Relaxed structures: Fm-3m LiI(110) on P3221 SiO2(10-11)

4 cells of LiI(110) on 3 of SiO2(10-11), with [1-1-2] along [2-1-1-3]; the film is strained by +0.0% and −0.8% in the plane and +0.3% along its normal. The learned potential PET-MAD placed the film on the substrate, for up to three pairs of terminations. DFT then relaxed up to 6 Å on each side of the interface, with the rest of the substrate held and the rest of the film rigid, and the same atoms of each slab alone.

The interface (36 I, 36 Li, 108 O and 54 Si atoms), relaxed in r2SCAN+rVV10:
234
Lattice="2.437 6.8404 0 -12.185 6.8404 0 0 0 51.84" pbc="T T F"
O -0.618 2.595 6.535
O -7.929 9.435 6.535
O -3.055 9.435 6.535
Si -1.241 3.105 7.828
Si -8.552 9.945 7.828
Si -3.678 9.945 7.828
O -6.097 4.836 8.028
O -1.223 4.836 8.028
O -8.534 11.677 8.028
O -2.802 2.795 8.216
O -10.113 9.635 8.216
O -5.239 9.635 8.216
Si -6.719 5.871 8.991
Si -1.845 5.871 8.991
Si -9.156 12.712 8.991
O -11.034 7.322 9.086
O -6.16 7.322 9.086
O -1.286 7.322 9.086
O -0.416 2.668 9.224
O -7.727 9.509 9.224
O -2.853 9.509 9.224
Si -3.779 2.146 9.277
Si -11.091 8.986 9.277
Si -6.216 8.986 9.277
O -8.015 5.514 9.833
O -3.141 5.514 9.833
O 1.733 5.514 9.833
O -3.243 2.411 10.785
O -10.554 9.251 10.785
O -5.68 9.251 10.785
Si -8.625 5.906 11.307
Si -3.751 5.906 11.307
Si 1.123 5.906 11.307
O -5.261 5.304 11.402
O -0.387 5.304 11.402
O -8.641 7.499 11.41
O -3.767 7.499 11.41
O 1.107 7.499 11.41
O -7.698 12.145 11.402
Si -2.279 1.862 11.936
Si -9.59 8.702 11.936
Si -4.716 8.702 11.936
O -7.673 5.252 12.422
O -2.799 5.252 12.422
O -10.11 12.092 12.422
O -1.33 3.045 12.481
O -8.641 9.886 12.481
O -3.767 9.886 12.481
Si -6.179 4.657 12.608
Si -1.305 4.657 12.608
Si -8.616 11.497 12.608
O -10.51 8.105 13.118
O -5.636 8.105 13.118
O -0.762 8.105 13.118
O -5.636 5.041 14.076
O -0.762 5.041 14.076
O -8.073 11.881 14.076
Si -11.053 8.488 14.586
Si -6.179 8.488 14.586
Si -1.305 8.488 14.586
O -3.767 3.26 14.713
O 1.107 3.26 14.713
O -6.204 10.1 14.713
O -0.345 1.033 14.781
O -7.656 7.874 14.781
O -2.782 7.874 14.781
Si -4.701 4.455 15.258
Si 0.173 4.455 15.258
Si -7.138 11.295 15.258
O -10.093 7.877 15.735
O -5.219 7.877 15.735
O -0.345 7.877 15.735
O -8.641 5.65 15.803
O -3.767 5.65 15.803
O 1.107 5.65 15.803
Si -8.616 7.262 15.93
Si -3.742 7.262 15.93
Si 1.132 7.262 15.93
O -5.636 3.869 16.44
O -0.762 3.869 16.44
O -8.073 10.709 16.44
O -0.762 0.805 17.398
O -8.073 7.645 17.398
O -3.199 7.645 17.398
Si -6.179 4.253 17.908
Si -1.305 4.253 17.908
Si -8.616 11.093 17.908
O -6.204 5.864 18.035
O -1.33 5.864 18.035
O -8.641 12.705 18.035
O -2.782 3.638 18.103
O -10.093 10.478 18.103
O -5.219 10.478 18.103
Si -12.012 7.059 18.579
Si -7.138 7.059 18.579
Si -2.264 7.059 18.579
O -5.219 3.641 19.056
O -0.345 3.641 19.056
O -11.078 8.255 19.125
O -6.204 8.255 19.125
O -1.33 8.255 19.125
O -7.656 10.481 19.056
Si -3.742 3.026 19.251
Si -11.053 9.866 19.251
Si -6.179 9.866 19.251
O -8.073 6.474 19.761
O -3.199 6.474 19.761
O 1.675 6.474 19.761
O -3.199 3.41 20.72
O -10.51 10.25 20.72
O -5.636 10.25 20.72
O -5.263 6.026 21.213
Si -3.863 6.795 21.179
Si -8.606 6.896 21.228
Si 1.101 6.894 21.204
O -8.582 8.506 21.334
O -1.343 1.654 21.377
O -10.108 6.354 21.401
O -0.448 6.386 21.353
O -3.959 8.356 21.496
Si -2.255 2.864 21.925
Si -9.511 9.713 21.879
Si -4.85 9.632 21.992
O -1.254 4.079 22.285
O 2.045 6.212 22.306
O -8.542 10.92 22.31
O -7.62 6.255 22.351
O -6.266 3.941 22.472
Si -6.186 5.542 22.475
Si -1.23 5.646 22.547
O -2.908 6.155 22.492
Si -8.628 12.516 22.524
O -10.394 9.207 23.119
O -3.166 2.456 23.183
O -5.826 9.18 23.185
O -5.315 5.997 23.76
O -10.544 6.064 23.978
O -0.669 6.066 23.969
Si -3.76 5.993 24.145
O 1.461 4.585 24.498
Si -10.899 9.811 24.541
O -3.146 4.613 24.622
O -6.076 11.331 24.638
Si -3.459 2.998 24.717
Si -6.098 9.707 24.725
O -0.267 2.681 24.76
O -3.303 7.283 24.874
Si 0.562 5.822 25.049
O -4.994 2.847 25.098
Si -9.465 5.701 25.124
O 1.49 7.113 25.097
O -7.538 9.278 25.258
O -8.575 6.991 25.385
O -10.073 9.144 25.736
O -4.972 9.163 25.699
O -2.545 2.221 25.758
Si -0.994 1.719 25.879
Si -3.469 8.585 25.899
Si -8.641 8.447 26.119
I -0.34 5.424 27.239
I -8.239 12.03 27.171
O -0.388 1.716 27.325
O -3.111 8.166 27.348
I -6.03 6.359 27.709
O -8.644 8.398 27.703
Li -3.287 6.493 28.133
Li -10.797 8.712 28.087
Li -8.55 6.589 28.582
I -3.475 3.735 28.654
Li -7.039 8.811 28.684
Li -1.386 2.079 28.853
Li -3.221 9.104 28.931
I -5.357 10.362 30.138
I 0.133 3.64 30.495
I -10.33 6.915 30.547
I -2.647 7.063 30.707
Li -4.887 5.278 30.753
Li -9.992 12.09 31.25
I -6.448 6.898 32.512
Li -8.822 5.238 32.731
Li -1.555 5.217 32.722
I 0.895 7.038 32.738
Li -4.003 8.629 32.732
Li -11.264 8.713 32.743
I -3.981 3.571 32.756
I -8.723 10.309 32.761
Li -2.734 1.826 34.793
I -0.297 3.536 34.793
Li -5.171 5.247 34.793
I -10.045 6.957 34.793
I -2.734 6.957 34.793
Li -7.608 8.667 34.793
I -5.171 10.377 34.793
Li -10.045 12.087 34.793
I -3.952 3.536 36.91
Li -8.826 5.247 36.91
Li -1.515 5.246 36.91
I -6.389 6.957 36.91
I 0.922 6.957 36.91
Li -11.263 8.667 36.91
Li -3.952 8.667 36.91
I -8.826 10.377 36.91
Li -2.734 1.826 39.028
I -0.297 3.536 39.028
Li -5.171 5.247 39.028
I -10.045 6.957 39.028
I -2.734 6.957 39.028
Li -7.608 8.667 39.028
I -5.171 10.377 39.028
Li -10.045 12.087 39.028
Li -8.838 5.245 41.03
Li -1.527 5.245 41.03
Li -11.275 8.665 41.03
Li -3.964 8.665 41.03
I -3.96 3.532 41.118
I -6.397 6.952 41.118
I 0.914 6.952 41.118
I -8.834 10.372 41.118
I -0.305 3.536 43.161
I -10.053 6.956 43.161
I -2.742 6.956 43.161
I -5.179 10.376 43.161
Li -2.739 1.828 43.449
Li -5.176 5.248 43.449
Li -7.613 8.669 43.449
Li -10.05 12.089 43.449
Li -8.821 5.258 44.957
Li -1.51 5.258 44.957
Li -11.258 8.678 44.957
Li -3.947 8.678 44.957
I -3.944 3.546 45.386
I -6.381 6.966 45.386
I 0.93 6.966 45.386
I -8.818 10.386 45.386

The strained slab of Fm-3m LiI(110) alone (36 I and 36 Li atoms), relaxed in r2SCAN+rVV10:
72
Lattice="2.437 6.8404 0 -12.185 6.8404 0 0 0 30.24" pbc="T T F"
I -4.69 4.313 6.646
I -7.127 7.733 6.646
I 0.184 7.733 6.646
I -9.564 11.154 6.646
Li 0.178 2.604 7.074
Li -9.57 6.024 7.074
Li -2.259 6.024 7.074
Li -4.696 9.445 7.074
Li -3.47 2.606 8.583
Li -5.907 6.027 8.583
Li 1.404 6.027 8.583
Li -8.344 9.447 8.583
I -1.032 4.318 8.866
I -10.78 7.738 8.866
I -3.469 7.738 8.866
I -5.906 11.158 8.866
I -4.69 4.311 10.91
I -7.127 7.732 10.91
I 0.184 7.732 10.91
I -9.564 11.152 10.91
Li 0.182 2.604 10.994
Li -9.566 6.025 10.994
Li -2.255 6.025 10.994
Li -4.692 9.445 10.994
Li -3.47 2.601 13.001
I -1.033 4.311 13.001
Li -5.907 6.021 13.001
Li 1.404 6.021 13.001
I -10.781 7.731 13.001
I -3.47 7.731 13.001
Li -8.344 9.441 13.001
I -5.907 11.151 13.001
Li 0.186 2.601 15.118
I -4.688 4.311 15.118
Li -9.562 6.021 15.118
Li -2.251 6.021 15.118
I -7.125 7.731 15.118
I 0.186 7.731 15.118
Li -4.688 9.441 15.118
I -9.562 11.151 15.118
Li -3.47 2.601 17.236
I -1.033 4.311 17.236
Li -5.907 6.021 17.236
Li 1.404 6.021 17.236
I -10.781 7.731 17.236
I -3.47 7.731 17.236
Li -8.344 9.441 17.236
I -5.907 11.151 17.236
Li 0.174 2.599 19.238
Li -9.574 6.019 19.238
Li -2.263 6.019 19.238
Li -4.7 9.44 19.238
I -4.696 4.306 19.327
I -7.133 7.727 19.327
I 0.178 7.727 19.327
I -9.57 11.147 19.327
I -1.041 4.311 21.369
I -10.789 7.731 21.369
I -3.478 7.731 21.369
I -5.915 11.151 21.369
Li -3.475 2.603 21.658
Li -5.912 6.023 21.658
Li 1.399 6.023 21.658
Li -8.349 9.443 21.658
Li 0.191 2.612 23.165
Li -9.557 6.032 23.165
Li -2.246 6.032 23.165
Li -4.683 9.453 23.165
I -4.68 4.321 23.594
I -7.117 7.741 23.594
I 0.194 7.741 23.594
I -9.554 11.161 23.594

The interface (36 I, 36 Li, 108 O and 54 Si atoms), relaxed in r2SCAN+rVV10:
234
Lattice="2.437 6.8404 0 -12.185 6.8404 0 0 0 51.2" pbc="T T F"
O -8.968 6.982 6.72
O -4.094 6.982 6.72
O 0.78 6.982 6.72
O -6.568 5.485 6.867
O -1.694 5.485 6.867
O -9.005 12.325 6.867
Si -7.606 6.693 7.33
Si -2.732 6.693 7.33
Si 2.142 6.693 7.33
O -3.172 3.316 7.452
O -10.483 10.157 7.452
O -5.609 10.157 7.452
Si -6.869 4.304 7.91
Si -1.995 4.304 7.91
Si -9.306 11.144 7.91
O -11.675 7.887 8.065
O -6.801 7.887 8.065
O -1.927 7.887 8.065
Si -4.204 2.579 8.458
Si 0.67 2.579 8.458
O -5.615 3.442 8.475
O -0.741 3.442 8.475
Si -6.641 9.419 8.458
O -8.052 10.282 8.475
O -7.765 5.482 8.909
O -2.891 5.482 8.909
O -10.202 12.323 8.909
O -3.419 2.608 9.907
O -10.73 9.449 9.907
O -5.856 9.449 9.907
Si -8.576 5.924 10.299
Si -3.702 5.924 10.299
Si 1.172 5.924 10.299
O -8.772 7.538 10.278
O -3.898 7.538 10.278
O 0.976 7.538 10.278
O -5.158 5.261 10.5
O -0.284 5.261 10.5
O -7.595 12.101 10.5
Si -2.355 1.904 10.917
Si -9.666 8.745 10.917
Si -4.792 8.745 10.917
O -1.33 3.045 11.496
O -7.618 5.372 11.475
O -2.744 5.372 11.475
O -8.641 9.886 11.496
O -3.767 9.886 11.496
O -10.055 12.213 11.475
Si -6.179 4.657 11.623
Si -1.305 4.657 11.623
Si -8.616 11.497 11.623
O -10.51 8.105 12.133
O -5.636 8.105 12.133
O -0.762 8.105 12.133
O -5.636 5.041 13.091
O -0.762 5.041 13.091
O -8.073 11.881 13.091
Si -11.053 8.488 13.601
Si -6.179 8.488 13.601
Si -1.305 8.488 13.601
O -3.767 3.26 13.728
O 1.107 3.26 13.728
O -6.204 10.1 13.728
O -0.345 1.033 13.796
O -7.656 7.874 13.796
O -2.782 7.874 13.796
Si -4.701 4.455 14.273
Si 0.173 4.455 14.273
Si -7.138 11.295 14.273
O -10.093 7.877 14.749
O -5.219 7.877 14.749
O -0.345 7.877 14.749
O -8.641 5.65 14.818
O -3.767 5.65 14.818
O 1.107 5.65 14.818
Si -8.616 7.262 14.944
Si -3.742 7.262 14.944
Si 1.132 7.262 14.944
O -5.636 3.869 15.454
O -0.762 3.869 15.454
O -8.073 10.709 15.454
O -0.762 0.805 16.413
O -8.073 7.645 16.413
O -3.199 7.645 16.413
Si -6.179 4.253 16.922
Si -1.305 4.253 16.922
Si -8.616 11.093 16.922
O -6.204 5.864 17.049
O -1.33 5.864 17.049
O -8.641 12.705 17.049
O -2.782 3.638 17.118
O -10.093 10.478 17.118
O -5.219 10.478 17.118
Si -12.012 7.059 17.594
Si -7.138 7.059 17.594
Si -2.264 7.059 17.594
O -5.219 3.641 18.071
O -0.345 3.641 18.071
O -11.078 8.255 18.139
O -6.204 8.255 18.139
O -1.33 8.255 18.139
O -7.656 10.481 18.071
Si -3.742 3.026 18.266
Si -11.053 9.866 18.266
Si -6.179 9.866 18.266
O -8.073 6.474 18.776
O -3.199 6.474 18.776
O 1.675 6.474 18.776
O -3.199 3.41 19.734
O -10.51 10.25 19.734
O -5.636 10.25 19.734
Si -3.718 6.846 20.236
O -5.175 6.166 20.305
Si 1.113 6.706 20.283
Si -8.582 6.811 20.273
O -8.711 8.415 20.388
O -3.765 8.459 20.446
O -1.621 1.437 20.543
O -0.266 5.875 20.457
O -9.996 6.105 20.566
Si -9.635 9.61 20.933
Si -4.693 9.703 20.921
Si -2.494 2.705 21.01
O -2.733 6.177 21.328
O 2.168 6.212 21.406
O -7.531 6.3 21.387
O -6.203 4.055 21.535
O -8.678 10.765 21.491
O -1.51 3.826 21.622
Si -1.325 5.434 21.598
Si -6.062 5.683 21.561
Si -8.579 12.364 21.684
O -5.715 9.101 22.023
O -3.613 2.26 22.105
O -10.616 9.022 22.09
O -5.277 6.301 22.851
O -0.828 5.856 23.066
O -8.093 12.611 23.198
Si -6.196 9.5 23.511
O -3.025 7.89 23.602
Si -1.785 8.956 23.594
Si -11.166 9.314 23.578
O -0.485 1.893 23.749
O -5.951 11.071 23.669
O 0.951 4.045 23.84
O -7.774 9.299 23.825
Si -4.469 7.197 23.943
O -8.329 6.797 24.039
O -4.676 3.558 24.184
Si -9.288 5.479 24.232
Si 0.03 5.281 24.335
O -5.388 8.437 24.463
O 1.153 6.423 24.624
O -0.594 8.424 24.576
Si -8.603 8.226 24.684
O -10.172 8.626 24.677
Si -1.485 1.154 24.761
O -4.171 6.042 25.082
Si -5.093 4.644 25.325
O -0.905 5.03 25.591
O -6.569 4.851 25.685
O -7.227 12.157 25.755
Li -2.457 5.868 25.958
Li -8.084 4.724 26.618
Li -10.572 6.19 27.044
I -7.717 8.104 26.996
I -0.791 1.538 27.078
Li -0.41 4.292 27.187
I -3.938 3.934 27.461
I -9.97 11.23 27.773
I -3.427 7.626 29.539
I -5.784 11.19 29.463
Li -8.696 9.584 29.632
Li -5.799 5.928 29.904
I -10.725 7.602 29.891
I -1.086 4.234 29.958
Li 1.518 5.807 30.017
Li -3.555 2.446 30.087
Li -4.693 9.363 31.481
Li -9.429 5.924 31.741
Li -2.321 6.055 31.739
I -7.051 7.726 31.703
Li 0.249 2.521 31.844
I 0.207 7.623 31.844
I -4.728 4.223 31.864
I -9.471 11.055 31.953
Li -3.433 2.524 33.974
I -0.996 4.234 33.974
Li -5.87 5.945 33.974
Li 1.441 5.945 33.974
I -10.744 7.655 33.974
I -3.433 7.655 33.974
Li -8.307 9.365 33.974
I -5.87 11.075 33.974
Li 0.223 2.524 36.092
I -4.651 4.234 36.092
Li -9.525 5.945 36.092
Li -2.214 5.945 36.092
I -7.088 7.655 36.092
I 0.223 7.655 36.092
Li -4.651 9.365 36.092
I -9.525 11.075 36.092
Li -3.433 2.524 38.209
I -0.996 4.234 38.209
Li -5.87 5.945 38.209
Li 1.441 5.945 38.209
I -10.744 7.655 38.209
I -3.433 7.655 38.209
Li -8.307 9.365 38.209
I -5.87 11.075 38.209
Li 0.211 2.523 40.211
Li -9.537 5.943 40.211
Li -2.226 5.943 40.211
Li -4.663 9.363 40.211
I -4.659 4.23 40.3
I -7.096 7.65 40.3
I 0.215 7.65 40.3
I -9.533 11.07 40.3
I -1.004 4.234 42.343
I -10.752 7.654 42.343
I -3.441 7.654 42.343
I -5.878 11.075 42.343
Li -3.438 2.526 42.631
Li -5.875 5.947 42.631
Li 1.436 5.947 42.631
Li -8.312 9.367 42.631
Li 0.228 2.536 44.138
Li -9.52 5.956 44.138
Li -2.209 5.956 44.138
Li -4.646 9.376 44.138
I -4.643 4.244 44.567
I -7.08 7.664 44.567
I 0.231 7.664 44.567
I -9.517 11.084 44.567
